Relaxed structures from a DFT study of the aqueous cleavage of the Ge-Si bond of GeH2(SiH3)-SiH3 (a cluster model of SiGe) by HF2⁻ with NH4⁺; 3 further explicit waters, its parts already together

They can include metastable forms and fragments. Learned potentials proposed many of the starting structures.

The reactants' complex (2 F, 1 Ge, 19 H, 1 N, 3 O and 2 Si atoms, singlet), relaxed in B3LYP-D4 in a continuum of water:
28
pbc="F F F"
Si -3.05 1.551 0.152
Ge -0.883 1.231 1.111
Si -0.909 -0.517 2.742
F 2.975 1.648 -1.067
F 2.02 0.094 -2.48
N 1.64 -1.701 -0.423
O -1.135 -1.975 -0.985
O 2.856 0.264 1.304
O -0.625 -0.02 -2.852
H -3.541 0.275 -0.43
H -4.016 1.996 1.191
H -3.011 2.574 -0.926
H -0.425 2.544 1.788
H 0.125 0.911 -0.006
H 0.454 -0.776 3.278
H -1.796 -0.138 3.873
H -1.427 -1.775 2.144
H 2.131 -2.599 -0.418
H 0.609 -1.858 -0.41
H 2.533 0.951 -1.737
H 1.865 -1.167 -1.289
H 1.951 -1.121 0.382
H -1.072 -1.234 -1.638
H -1.828 -1.709 -0.362
H 2.296 0.74 1.936
H 2.921 0.86 0.527
H 0.349 0.097 -2.731
H -1.007 0.853 -2.676

The products' complex (2 F, 1 Ge, 19 H, 1 N, 3 O and 2 Si atoms, singlet), relaxed in B3LYP-D4 in a continuum of water:
28
pbc="F F F"
Si -1.549 0.515 -0.491
Ge 0.303 1.461 0.679
Si 0.82 2.394 -3.44
F 1.629 1.063 -0.753
F -1.01 1.885 2.177
N 0.286 -2.028 2.583
O 0.141 -2.849 -0.084
O 1.775 -1.376 -1.684
O -1.712 -0.272 3.468
H -2.208 -0.507 0.362
H -2.539 1.59 -0.768
H -1.167 -0.117 -1.778
H 0.621 2.959 0.566
H 1.141 0.648 1.676
H 2.115 2.971 -3.011
H 0.432 3.026 -4.731
H -0.237 2.69 -2.446
H 0.297 -2.872 3.164
H 0.186 -2.298 1.572
H 0.943 0.934 -3.655
H -0.501 -1.401 2.887
H 1.173 -1.529 2.708
H -0.743 -2.859 -0.48
H 0.702 -2.311 -0.702
H 1.726 -0.438 -1.361
H 1.463 -1.337 -2.601
H -2.595 -0.518 3.152
H -1.493 0.573 2.99
